Relaxed structures from a DFT study of an N dangling bond (backed by two Si and one Al) near the interface of Si3N4 on the polar faces of Al0.25Ga0.75N

They can include metastable forms and reference structures, such as a clean host or a free molecule. Learned potentials proposed many of the starting structures, and made any amorphous part.

A reaction's end (Al20Ga55H22N146Si50, charge +1), relaxed in r2SCAN:
293
Lattice="11.4786 0 0 -0.4415 11.4701 0 -0.3003 -0.2072 23.7841" pbc="T T T"
H 7.274 10.322 0.021
N 10.199 1.198 0.476
N 0.044 6.632 0.539
N 9.175 4.405 0.678
N 6.993 1.979 0.776
N 3.838 2.715 0.833
N 0.752 3.521 0.841
N 6.091 5.024 0.759
N 2.129 8.899 0.837
N 10.567 9.682 0.817
N 4.306 11.081 0.779
N 1.639 0.418 0.941
N 3.104 5.805 0.938
N 8.307 7.371 0.916
N 5.247 8.043 0.905
N 7.471 10.423 1.006
Ga 8.742 2.498 1.244
Ga 10.142 7.86 1.329
Al 9.254 10.967 1.313
Ga 6.54 0.279 1.426
Ga 3.361 0.895 1.44
Al 0.408 1.678 1.356
Ga 5.693 3.188 1.397
Ga 10.952 4.873 1.399
Ga 7.837 5.573 1.44
Al 4.766 6.27 1.444
Ga 1.795 7.05 1.371
Al 0.844 10.189 1.41
Ga 2.582 4.099 1.455
Ga 6.989 8.632 1.54
Ga 3.904 9.329 1.494
N 9.232 10.94 3.23
N 0.362 1.757 3.271
N 8.794 2.517 3.25
N 10.968 4.848 3.309
N 10.108 7.846 3.288
N 0.866 10.08 3.321
N 6.531 0.21 3.371
N 3.494 0.958 3.384
N 5.667 3.324 3.354
N 2.58 4.059 3.402
N 7.829 5.55 3.363
N 4.829 6.332 3.366
N 1.74 7.116 3.367
N 6.952 8.616 3.448
N 3.901 9.324 3.418
Ga 1.688 0.448 3.918
Ga 10.102 1.244 3.939
Ga 7.002 2.017 3.929
Ga 9.206 4.29 3.946
Al 3.046 5.833 3.919
Ga 10.552 9.652 3.925
Ga 3.907 2.758 3.984
Ga 0.809 3.521 3.962
Al 6.092 5.06 3.968
Ga -0.028 6.613 3.986
Ga 8.338 7.346 3.969
Al 5.221 8.081 4.008
Al 2.141 8.86 3.992
Ga 7.461 10.437 3.964
Ga 4.348 11.147 4.03
N 3.003 5.85 5.846
N 1.699 0.467 5.893
N 10.104 1.233 5.893
N 6.994 1.963 5.901
N 3.901 2.757 5.929
N 0.78 3.549 5.919
N 9.258 4.305 5.897
N 6.113 5.049 5.855
N -0.025 6.564 5.938
N 8.343 7.366 5.906
N 5.197 8.135 5.889
N 2.169 8.859 5.896
N 10.543 9.658 5.879
N 7.429 10.461 5.918
N 4.374 11.135 5.985
Al 6.554 0.218 6.523
Ga 8.768 2.505 6.507
Ga 5.677 3.266 6.526
Ga 2.574 4.059 6.515
Al 10.988 4.808 6.516
Ga 7.881 5.564 6.487
Ga 4.779 6.326 6.507
Al 1.726 7.101 6.485
Ga 10.12 7.88 6.524
Ga 6.984 8.648 6.493
Al 3.898 9.371 6.516
Ga 0.838 10.152 6.545
Ga 9.218 10.922 6.535
Ga 3.459 0.971 6.556
Ga 0.391 1.744 6.554
N 6.544 0.221 8.432
N 10.998 4.799 8.415
N 7.837 5.564 8.425
N 1.731 7.105 8.377
N 6.954 8.632 8.44
N 3.928 9.336 8.411
N 3.43 1.012 8.528
N 0.426 1.708 8.533
N 8.765 2.51 8.453
N 5.641 3.293 8.49
N 2.617 4.017 8.48
N 4.833 6.324 8.469
N 10.115 7.921 8.469
N 0.855 10.205 8.526
N 9.221 10.923 8.491
Ga 9.206 4.321 9.02
Al 6.118 5.047 9.032
Ga -0.033 6.611 9.02
Ga 8.325 7.369 9.006
Al 5.232 8.097 9.015
Ga 4.317 11.14 9.045
Ga 10.095 1.244 9.103
Ga 6.99 2.003 9.08
Al 3.906 2.772 9.085
Ga 0.847 3.528 9.124
Ga 3.027 5.826 9.079
Ga 2.158 8.865 9.102
Ga 7.439 10.411 9.068
Al 1.726 0.466 9.165
Ga 10.567 9.7 9.18
N 9.199 4.322 10.947
N 6.141 5.025 10.926
N -0.012 6.653 10.946
N 8.355 7.395 10.918
N 5.222 8.097 10.905
N 3.913 2.785 10.997
N 2.971 5.855 11.032
N 7.443 10.414 11.035
N 4.269 11.056 11.001
N 1.713 0.476 11.117
N 10.077 1.306 11.053
N 7.043 1.982 11.061
N 0.823 3.508 11.129
N 2.182 8.817 11.077
N 10.572 9.77 11.211
Ga 10.97 4.879 11.519
Ga 4.79 6.285 11.54
Ga 6.482 0.16 11.566
Ga 3.512 0.993 11.65
Al 8.791 2.589 11.571
Ga 5.691 3.262 11.591
Ga 7.873 5.635 11.571
Ga 10.108 7.913 11.598
Ga 6.993 8.602 11.556
Al 3.933 9.264 11.583
Al 0.356 1.726 11.655
Al 1.672 7.082 11.669
Ga 9.138 11.035 11.741
Ga 2.601 4.077 11.769
Ga 0.954 10.129 11.86
H 0.223 1.524 13.231
H 3.978 1.243 13.31
N 6.069 -0.039 13.402
N 8.924 2.961 13.38
N 10.792 5.211 13.448
N 5.008 6.117 13.442
N 8.073 5.787 13.491
N 1.393 7.17 13.545
N 9.997 7.832 13.495
N 6.982 8.297 13.45
N 4.062 8.678 13.54
N 2.95 4.277 13.648
N 5.594 3.195 13.678
N 8.984 0.017 13.812
N 1.609 9.864 13.832
H 6.558 3.454 13.919
H -0.023 4.54 13.866
Si 9.144 4.58 13.929
H 4.308 9.618 13.88
Si 8.4 7.428 14.002
Si 5.497 7.617 14.034
Si -0.214 6.849 14.115
Si 4.551 4.67 14.191
Si 5.559 1.397 14.272
H 0.426 2.65 14.284
Si 2.389 8.349 14.314
H 9.28 10.984 14.351
Si 6.921 11.194 14.488
Si 8.792 1.74 14.555
N 0.536 3.385 14.998
N 7.181 1.406 15.093
Si 2.155 3.907 15.102
Si 0.855 10.592 15.113
H 3.83 11.057 15.096
N 1.447 0.806 15.363
N 10.636 10.617 15.547
N 9.194 4.331 15.597
N 4.565 0.355 15.713
N 3.349 2.714 15.682
N 5.686 7.654 15.75
N 8.469 7.86 15.714
N 10.045 1.839 15.768
N 6.578 10.179 15.796
N 4.703 4.808 15.93
N -0.38 6.793 15.868
Si 10.599 3.457 16.023
N 2.806 8.056 16.006
Si -0.179 0.786 16.139
Si 2.878 1.215 16.173
H 9.039 5.125 16.205
N 1.949 5.249 16.24
Si 7.038 8.578 16.295
Si 4.368 7.913 16.747
Si 4.514 3.318 16.815
Si 9.809 7.582 16.753
N 1.283 10.038 16.756
H 6.378 1.993 16.884
Si 5.326 10.812 16.866
Si 3.444 5.381 17.048
Si 0.496 5.745 17.005
Si -0.373 10.191 17.171
N 4.243 9.563 17.39
N 5.6 2.226 17.51
N 11.07 4.199 17.465
Si 2.496 9.157 17.46
H 6.814 6.047 17.685
N 2.518 1.368 17.808
N 10.303 8.906 17.81
N -0.174 0.31 17.862
N 9.4 6.43 17.941
N 4.054 6.688 17.945
N 3.492 3.986 18.039
N 7.074 8.768 18.009
N 6.867 0.112 18.058
H 1.944 0.644 18.215
N 0.607 6.738 18.441
H 8.729 2.135 18.542
Si 7.929 5.987 18.644
Si 2.66 2.742 18.813
Si 7.388 10.343 18.764
Si 10.06 3.879 18.909
Si 5.883 1.261 19.018
N 9.639 2.199 18.991
N 8.352 4.42 19.184
Si 10.568 6.503 19.228
N 2.103 8.843 19.19
Si 10.354 0.68 19.298
N 8.983 10.659 19.382
Si 10.114 9.283 19.515
Si 6.498 8.113 19.58
Si 4.271 6.268 19.677
N 4.966 -0.085 19.805
N 1.301 3.027 19.843
Si 1.603 7.258 19.798
N 10.928 4.969 19.933
N 3.832 2.278 19.952
N 5.421 4.896 20.003
N 2.565 5.85 20.126
N 7.498 6.851 20.099
N 4.887 7.914 20.122
N 6.399 2.478 20.191
N 9.899 7.758 20.178
N 6.639 9.739 20.185
Si 7.113 4.042 20.288
N 2.135 0.313 20.366
Si 1.715 10.056 20.443
Si 1.119 4.652 20.482
N -0.027 9.88 20.464
Si 4.895 3.364 20.601
Si 3.768 0.726 20.655
Si 4.776 9.72 20.67
Si 1.123 1.588 20.924
N 10.986 0.926 21.007
H -0.388 10.694 20.981
Si 8.694 7.36 21.33
N 0.708 7.359 21.414
H 0.168 8.224 21.376
N 3.134 9.872 21.534
Si 7.26 10.083 21.785
N 8.365 0.274 22.021
N 7.348 4.309 22.026
N 0.773 4.825 22.19
N 9.546 6.019 22.217
N 8.204 8.734 22.18
N 4.074 0.938 22.327
N 4.508 3.638 22.255
N 5.526 10.139 22.265
H 7.565 0.813 22.377
Si 9.804 1.25 22.389
N 1.669 2.291 22.403
N 10.11 3.029 22.378
H 5.471 6.131 22.379
Si -0.163 6.238 22.509
Si 8.958 4.395 22.689
Si 5.764 4.744 22.793
Si 4.048 10.825 22.819
Si 3.424 2.408 22.901
Si 0.37 3.346 22.904
H 1.905 8.672 23.599
H 10.216 9.452 23.577
H 7.948 7.326 23.69
H 4.976 7.896 23.669

A reaction's end (Al20Ga55H22N146Si50, charge +1), relaxed in r2SCAN:
293
Lattice="11.4786 0 0 -0.4415 11.4701 0 -0.3003 -0.2072 23.7841" pbc="T T T"
H 7.288 10.318 0.02
N 10.197 1.2 0.476
N 0.04 6.631 0.541
N 9.171 4.407 0.682
N 6.989 1.982 0.78
N 3.829 2.716 0.835
N 0.747 3.523 0.84
N 6.087 5.027 0.766
N 2.127 8.901 0.838
N 10.565 9.683 0.819
N 4.302 11.084 0.779
N 8.304 7.372 0.92
N 5.244 8.045 0.907
N 1.637 0.421 0.952
N 3.098 5.806 0.953
N 7.47 10.425 1.007
Ga 8.74 2.499 1.246
Ga 10.139 7.86 1.333
Al 9.252 10.969 1.316
Ga 6.538 0.279 1.423
Ga 3.364 0.897 1.445
Al 0.401 1.683 1.358
Ga 5.688 3.189 1.4
Ga 10.948 4.874 1.403
Ga 7.835 5.573 1.446
Al 4.768 6.273 1.449
Ga 1.786 7.055 1.376
Al 0.84 10.187 1.413
Ga 2.575 4.093 1.46
Ga 6.988 8.635 1.542
Ga 3.903 9.333 1.496
N 9.235 10.941 3.233
N 0.365 1.758 3.273
N 8.796 2.517 3.252
N 10.97 4.849 3.313
N 10.109 7.846 3.292
N 0.867 10.082 3.323
N 6.532 0.21 3.37
N 3.494 0.959 3.388
N 5.666 3.324 3.357
N 2.58 4.062 3.406
N 7.829 5.55 3.368
N 4.826 6.332 3.369
N 1.741 7.116 3.37
N 6.953 8.616 3.449
N 3.901 9.325 3.42
Ga 1.689 0.449 3.928
Ga 10.104 1.245 3.943
Ga 7.003 2.016 3.93
Al 3.047 5.834 3.929
Ga 10.554 9.653 3.931
Ga 3.907 2.758 3.991
Ga 0.809 3.521 3.97
Ga 9.207 4.289 3.951
Al 6.092 5.06 3.973
Ga -0.027 6.612 3.993
Ga 8.338 7.346 3.973
Al 5.221 8.083 4.011
Al 2.143 8.861 3.998
Ga 7.462 10.437 3.966
Ga 4.35 11.148 4.035
N 1.705 0.465 5.902
N 10.111 1.233 5.896
N 6.999 1.964 5.902
N 3.903 2.756 5.936
N 0.787 3.548 5.927
N 9.264 4.305 5.902
N 6.115 5.05 5.859
N 3.007 5.85 5.854
N -0.019 6.563 5.945
N 8.347 7.365 5.91
N 5.199 8.135 5.891
N 2.172 8.858 5.9
N 10.55 9.656 5.884
N 7.434 10.46 5.918
N 4.378 11.136 5.988
Al 6.56 0.218 6.527
Ga 8.774 2.504 6.51
Ga 5.68 3.265 6.528
Ga 2.58 4.059 6.528
Al 10.994 4.807 6.524
Ga 7.885 5.563 6.492
Ga 4.784 6.328 6.518
Al 1.731 7.102 6.498
Ga 10.124 7.878 6.53
Ga 6.986 8.647 6.498
Al 3.902 9.37 6.522
Ga 9.223 10.921 6.537
Ga 3.465 0.969 6.57
Ga 0.398 1.742 6.565
Ga 0.843 10.15 6.557
N 6.555 0.22 8.432
N 11.009 4.796 8.422
N 7.843 5.56 8.428
N 1.742 7.105 8.39
N 6.957 8.63 8.442
N 3.933 9.335 8.411
N 3.441 1.01 8.545
N 0.438 1.706 8.546
N 8.776 2.507 8.455
N 5.646 3.292 8.489
N 2.627 4.016 8.495
N 4.841 6.326 8.478
N 10.12 7.915 8.474
N 0.863 10.202 8.538
N 9.231 10.921 8.49
Ga 9.214 4.318 9.022
Al 6.122 5.043 9.038
Ga -0.024 6.61 9.029
Ga 8.326 7.367 9.008
Al 5.233 8.103 9.033
Ga 10.104 1.239 9.11
Ga 6.997 2.005 9.079
Al 3.919 2.771 9.099
Ga 0.857 3.526 9.136
Ga 3.039 5.827 9.094
Ga 2.174 8.866 9.128
Ga 7.449 10.409 9.068
Ga 4.332 11.129 9.059
Al 1.737 0.46 9.182
Ga 10.571 9.696 9.183
N 9.21 4.317 10.948
N 6.149 5.013 10.928
N 8.354 7.389 10.921
N 5.224 8.103 10.915
N 3.933 2.787 11.019
N -0.002 6.648 10.955
N 7.459 10.409 11.03
N 4.295 11.044 11.002
N 1.73 0.464 11.147
N 10.094 1.299 11.059
N 7.058 1.989 11.053
N 0.841 3.507 11.148
N 2.993 5.851 11.052
N 2.187 8.816 11.092
N 10.565 9.757 11.209
Ga 6.505 0.166 11.545
Ga 10.977 4.876 11.524
Ga 3.546 0.979 11.642
Al 8.804 2.582 11.567
Ga 5.715 3.257 11.634
Ga 7.876 5.628 11.559
Ga 4.815 6.294 11.554
Ga 10.104 7.902 11.598
Ga 6.989 8.604 11.562
Al 0.37 1.721 11.671
Al 1.687 7.076 11.688
Al 3.935 9.244 11.708
Ga 2.625 4.078 11.776
Ga 9.145 11.029 11.754
Ga 0.934 10.096 11.861
H 0.226 1.54 13.247
H 4.093 1.396 13.342
N 6.139 0.009 13.379
N 8.929 2.941 13.377
H 3.005 10.832 13.442
H 3.754 10.89 13.408
N 10.765 5.193 13.453
N 8.057 5.771 13.489
N 5.132 6.056 13.451
N 9.962 7.799 13.495
N 6.948 8.29 13.451
N 3.968 8.455 13.49
N 1.368 7.088 13.565
N 5.64 3.188 13.732
N 2.998 4.314 13.683
N 9.021 -0.013 13.801
N 1.443 9.691 13.836
H -0.044 4.526 13.867
Si 9.13 4.556 13.932
H 6.608 3.428 13.967
Si 8.356 7.424 14.01
Si 5.424 7.656 14.033
Si -0.245 6.822 14.129
Si 4.629 4.637 14.233
Si 5.5 1.346 14.34
H 0.454 2.657 14.293
Si 2.424 8.271 14.301
H 9.319 10.964 14.354
Si 8.828 1.709 14.545
Si 6.95 11.171 14.485
N 0.553 3.395 15.006
N 7.226 1.37 15.095
Si 2.159 3.939 15.142
Si 0.847 10.538 15.131
N 1.523 0.752 15.349
N 10.631 10.636 15.55
N 9.184 4.314 15.601
N 4.638 0.47 15.746
N 3.337 2.753 15.703
N 8.441 7.852 15.716
N 10.088 1.836 15.75
N 5.664 7.655 15.751
N 6.568 10.172 15.785
N -0.407 6.787 15.878
Si 10.603 3.457 16.026
N 4.717 4.83 15.963
N 2.788 8.022 16.028
Si -0.116 0.797 16.127
Si 3.012 1.162 16.115
H 9.023 5.109 16.207
N 1.946 5.272 16.266
Si 7.01 8.582 16.297
Si 4.535 3.338 16.841
Si 9.78 7.58 16.758
Si 4.358 7.931 16.757
N 1.243 9.993 16.767
Si 5.241 10.869 16.757
H 6.4 2.043 16.907
Si 0.48 5.758 17.018
Si 3.446 5.401 17.069
Si -0.403 10.196 17.174
N 4.213 9.583 17.377
N 11.062 4.208 17.467
Si 2.479 9.147 17.461
N 5.681 2.347 17.571
H 6.795 6.04 17.696
N 2.571 1.355 17.763
N 10.263 8.911 17.806
N -0.161 0.322 17.861
N 6.833 0.115 18.021
N 3.478 3.99 18.044
N 9.381 6.428 17.95
N 4.06 6.701 17.965
N 7.06 8.762 18.009
H 1.988 0.624 18.148
H 8.717 2.14 18.528
N 0.587 6.75 18.45
Si 7.91 5.986 18.655
Si 7.352 10.357 18.733
Si 2.65 2.721 18.792
Si 10.046 3.884 18.909
Si 5.9 1.264 19.009
N 9.627 2.205 18.977
N 8.341 4.423 19.199
Si 10.55 6.509 19.235
N 2.097 8.84 19.199
Si 10.343 0.686 19.282
N 8.96 10.673 19.361
Si 10.087 9.293 19.51
Si 6.488 8.124 19.579
Si 4.265 6.281 19.689
N 4.964 -0.069 19.81
N 1.282 3.021 19.821
Si 1.59 7.263 19.804
N 10.917 4.973 19.934
N 3.799 2.295 19.969
N 5.408 4.898 20.014
N 2.552 5.853 20.126
N 7.483 6.858 20.108
N 4.881 7.924 20.136
N 6.383 2.474 20.22
N 9.884 7.766 20.184
N 6.627 9.754 20.176
Si 7.101 4.037 20.299
N 2.127 0.317 20.354
Si 1.703 10.06 20.437
Si 1.111 4.648 20.473
N -0.044 9.886 20.453
Si 4.878 3.366 20.61
Si 3.759 0.735 20.651
Si 4.768 9.735 20.665
Si 1.112 1.59 20.91
N 10.973 0.932 20.998
H -0.402 10.703 20.966
Si 8.679 7.369 21.334
N 0.693 7.364 21.418
H 0.155 8.231 21.38
N 3.123 9.88 21.534
Si 7.247 10.095 21.776
N 8.355 0.283 22.02
N 7.338 4.313 22.035
N 0.766 4.826 22.186
N 9.536 6.025 22.221
N 8.192 8.746 22.18
N 4.059 0.942 22.328
N 4.495 3.645 22.266
N 5.518 10.148 22.264
H 7.555 0.823 22.373
Si 9.796 1.254 22.381
N 1.655 2.291 22.396
N 10.1 3.034 22.379
H 5.463 6.135 22.389
Si -0.172 6.239 22.508
Si 8.949 4.4 22.692
Si 5.756 4.746 22.799
Si 4.039 10.83 22.815
Si 3.413 2.411 22.9
Si 0.359 3.347 22.901
H 1.902 8.674 23.6
H 10.213 9.453 23.578
H 7.945 7.324 23.693
H 4.975 7.9 23.67

A reaction's end (Al20Ga55H22N146Si50, charge +1), relaxed in HSE06:
293
Lattice="11.4786 0 0 -0.4415 11.4701 0 -0.3003 -0.2072 23.7841" pbc="T T T"
H 7.297 10.321 0.024
N 10.201 1.2 0.476
N 0.042 6.633 0.532
N 9.175 4.406 0.675
N 6.996 1.979 0.796
N 3.838 2.715 0.831
N 0.754 3.522 0.839
N 6.092 5.024 0.756
N 2.127 8.902 0.846
N 10.567 9.683 0.829
N 4.308 11.077 0.773
N 8.309 7.373 0.919
N 5.248 8.042 0.914
N 1.641 0.418 0.957
N 3.103 5.807 0.958
N 7.475 10.422 1.01
Ga 8.745 2.499 1.247
Ga 10.144 7.861 1.335
Al 9.256 10.969 1.323
Ga 6.543 0.276 1.428
Ga 3.366 0.894 1.44
Al 0.41 1.678 1.36
Ga 5.694 3.19 1.399
Ga 10.954 4.873 1.394
Ga 7.836 5.574 1.438
Ga 1.792 7.052 1.373
Al 0.843 10.191 1.425
Ga 2.584 4.096 1.458
Al 4.767 6.269 1.45
Ga 6.991 8.631 1.546
Ga 3.904 9.328 1.498
N 9.233 10.94 3.239
N 0.363 1.759 3.275
N 8.797 2.518 3.253
N 10.969 4.85 3.306
N 10.108 7.845 3.293
N 0.867 10.08 3.332
N 6.532 0.208 3.374
N 3.499 0.959 3.385
N 5.667 3.324 3.356
N 2.58 4.057 3.404
N 7.831 5.55 3.362
N 4.832 6.331 3.372
N 1.738 7.116 3.37
N 3.902 9.325 3.422
N 6.954 8.616 3.453
Ga 1.692 0.45 3.917
Ga 10.103 1.245 3.942
Ga 7.004 2.016 3.927
Ga 9.207 4.29 3.947
Al 3.046 5.833 3.915
Ga 10.553 9.65 3.931
Ga 3.909 2.759 3.987
Ga 0.808 3.524 3.962
Al 6.094 5.059 3.971
Ga -0.028 6.611 3.989
Ga 8.337 7.344 3.973
Al 5.221 8.081 4.012
Al 2.144 8.857 3.997
Ga 7.459 10.437 3.968
Ga 4.35 11.146 4.035
N 3.004 5.849 5.845
N 1.701 0.467 5.893
N 10.105 1.233 5.896
N 6.995 1.963 5.901
N 3.902 2.756 5.931
N 0.781 3.549 5.92
N 9.259 4.304 5.898
N 6.114 5.048 5.858
N -0.026 6.563 5.941
N 8.343 7.365 5.91
N 5.199 8.134 5.892
N 2.17 8.858 5.9
N 10.544 9.657 5.884
N 7.43 10.46 5.921
N 4.375 11.135 5.988
Al 6.556 0.217 6.525
Ga 8.769 2.504 6.507
Ga 5.677 3.264 6.526
Ga 2.574 4.059 6.514
Al 10.989 4.807 6.518
Ga 7.882 5.564 6.489
Ga 4.779 6.325 6.506
Al 1.727 7.099 6.485
Ga 10.12 7.878 6.528
Ga 6.984 8.647 6.496
Al 3.901 9.369 6.518
Ga 0.838 10.153 6.544
Ga 9.219 10.922 6.538
Ga 3.459 0.971 6.557
Ga 0.392 1.743 6.553
N 6.545 0.22 8.434
N 10.998 4.797 8.417
N 7.838 5.562 8.427
N 1.732 7.103 8.378
N 6.955 8.631 8.443
N 3.929 9.335 8.413
N 3.432 1.01 8.529
N 0.426 1.707 8.532
N 8.765 2.508 8.453
N 5.641 3.292 8.49
N 2.617 4.017 8.479
N 4.832 6.323 8.468
N 10.115 7.919 8.473
N 0.855 10.203 8.525
N 9.221 10.921 8.494
Ga 9.206 4.317 9.02
Al 6.117 5.046 9.033
Ga -0.033 6.61 9.019
Ga 8.324 7.367 9.008
Al 5.234 8.095 9.015
Ga 4.319 11.139 9.045
Ga 10.095 1.243 9.101
Ga 6.99 2.003 9.079
Al 3.905 2.772 9.085
Ga 0.849 3.525 9.121
Ga 3.028 5.824 9.079
Ga 2.159 8.863 9.098
Ga 7.438 10.41 9.07
Al 1.727 0.465 9.163
Ga 10.568 9.699 9.181
N 9.2 4.32 10.947
N 6.14 5.022 10.928
N -0.013 6.651 10.946
N 8.354 7.392 10.92
N 5.223 8.092 10.906
N 3.912 2.783 10.997
N 2.97 5.854 11.032
N 7.443 10.412 11.039
N 4.272 11.052 11.001
N 1.714 0.473 11.114
N 10.077 1.304 11.051
N 7.042 1.98 11.06
N 0.825 3.508 11.123
N 2.181 8.816 11.073
N 10.571 9.768 11.212
Ga 10.971 4.876 11.518
Ga 4.79 6.282 11.541
Ga 6.482 0.159 11.569
Ga 3.513 0.989 11.646
Al 0.357 1.726 11.646
Al 8.792 2.587 11.569
Ga 5.689 3.259 11.588
Ga 7.873 5.632 11.57
Ga 10.107 7.91 11.599
Ga 6.993 8.599 11.558
Al 3.931 9.26 11.577
Al 1.671 7.081 11.668
Ga 9.139 11.035 11.736
Ga 2.601 4.076 11.767
Ga 0.953 10.128 11.856
H 0.232 1.523 13.222
H 3.966 1.238 13.308
N 6.071 -0.026 13.407
N 8.925 2.959 13.377
N 10.795 5.206 13.449
N 5.01 6.107 13.443
N 8.076 5.78 13.489
N 1.387 7.173 13.544
N 9.992 7.823 13.495
N 6.979 8.287 13.452
N 4.058 8.669 13.538
N 2.945 4.279 13.65
N 5.588 3.187 13.684
N 8.983 0.023 13.817
N 1.607 9.863 13.831
H 6.55 3.45 13.923
H -0.024 4.537 13.871
Si 9.149 4.577 13.923
H 4.308 9.607 13.877
Si 8.397 7.418 14.002
Si 5.494 7.609 14.032
Si -0.219 6.844 14.112
Si 4.544 4.664 14.194
Si 5.567 1.403 14.284
H 0.433 2.65 14.295
Si 2.386 8.35 14.311
H 9.278 10.993 14.358
Si 6.922 11.204 14.492
Si 8.797 1.743 14.556
N 0.541 3.385 15.004
N 7.186 1.409 15.1
Si 2.157 3.914 15.107
Si 0.86 10.592 15.115
H 3.839 11.077 15.086
N 1.453 0.805 15.365
N 10.643 10.622 15.544
N 9.197 4.326 15.59
N 4.572 0.369 15.707
N 3.348 2.721 15.681
N 5.683 7.654 15.747
N 8.464 7.855 15.714
N 10.054 1.841 15.765
N 6.577 10.182 15.795
N 4.692 4.81 15.933
N -0.386 6.789 15.865
Si 10.602 3.459 16.021
N 2.804 8.057 16.005
Si -0.17 0.788 16.137
Si 2.883 1.221 16.173
H 9.036 5.113 16.201
N 1.943 5.25 16.247
Si 7.035 8.58 16.289
Si 4.367 7.917 16.744
Si 4.507 3.321 16.817
Si 9.807 7.58 16.75
N 1.282 10.039 16.753
H 6.363 1.982 16.881
Si 5.326 10.816 16.862
Si 0.484 5.745 17.005
Si 3.437 5.384 17.05
Si -0.373 10.193 17.167
N 4.238 9.568 17.378
N 5.588 2.221 17.506
N 11.063 4.206 17.463
Si 2.496 9.155 17.452
H 6.814 6.056 17.689
N 2.514 1.375 17.804
N 10.301 8.906 17.802
N -0.172 0.311 17.859
N 9.404 6.428 17.941
N 4.051 6.693 17.944
N 3.494 3.99 18.045
N 7.068 8.775 18.005
N 6.854 0.116 18.057
H 1.935 0.654 18.206
N 0.604 6.741 18.436
H 8.719 2.146 18.589
Si 7.932 5.992 18.645
Si 2.668 2.74 18.816
Si 7.381 10.35 18.757
Si 10.06 3.888 18.905
Si 5.864 1.269 19.017
N 9.649 2.208 18.989
N 8.355 4.427 19.188
Si 10.569 6.508 19.23
N 2.105 8.842 19.183
Si 10.358 0.683 19.295
N 8.98 10.665 19.37
Si 10.11 9.288 19.502
Si 6.498 8.116 19.574
Si 4.27 6.273 19.672
N 4.969 -0.089 19.805
N 1.314 3.033 19.849
Si 1.6 7.259 19.787
N 3.849 2.264 19.94
N 10.934 4.973 19.93
N 5.42 4.901 20.012
N 2.563 5.855 20.12
N 7.497 6.854 20.096
N 4.888 7.92 20.115
N 6.4 2.489 20.182
N 9.894 7.765 20.174
N 6.639 9.741 20.18
Si 7.108 4.056 20.288
N 2.133 0.316 20.36
N -0.025 9.884 20.444
Si 1.717 10.058 20.429
Si 1.124 4.66 20.48
Si 4.898 3.362 20.6
Si 3.768 0.714 20.657
Si 4.779 9.726 20.663
Si 1.127 1.593 20.922
N 10.99 0.927 21.006
H -0.384 10.696 20.962
Si 8.69 7.362 21.325
H 0.152 8.213 21.347
N 0.696 7.354 21.395
N 3.137 9.886 21.52
Si 7.262 10.081 21.779
N 8.374 0.266 22.028
N 7.347 4.311 22.024
N 0.772 4.825 22.188
N 9.544 6.019 22.21
N 8.196 8.729 22.178
N 4.07 0.936 22.327
N 4.507 3.632 22.252
N 5.527 10.14 22.256
H 7.573 0.807 22.369
Si 9.81 1.247 22.392
N 1.67 2.291 22.402
N 10.11 3.027 22.383
H 5.462 6.127 22.378
Si -0.17 6.234 22.499
Si 8.958 4.395 22.688
Si 5.762 4.741 22.788
Si 4.052 10.825 22.813
Si 3.424 2.407 22.899
Si 0.368 3.345 22.902
H 1.896 8.684 23.611
H 10.223 9.46 23.591
H 7.955 7.334 23.695
H 4.978 7.889 23.68
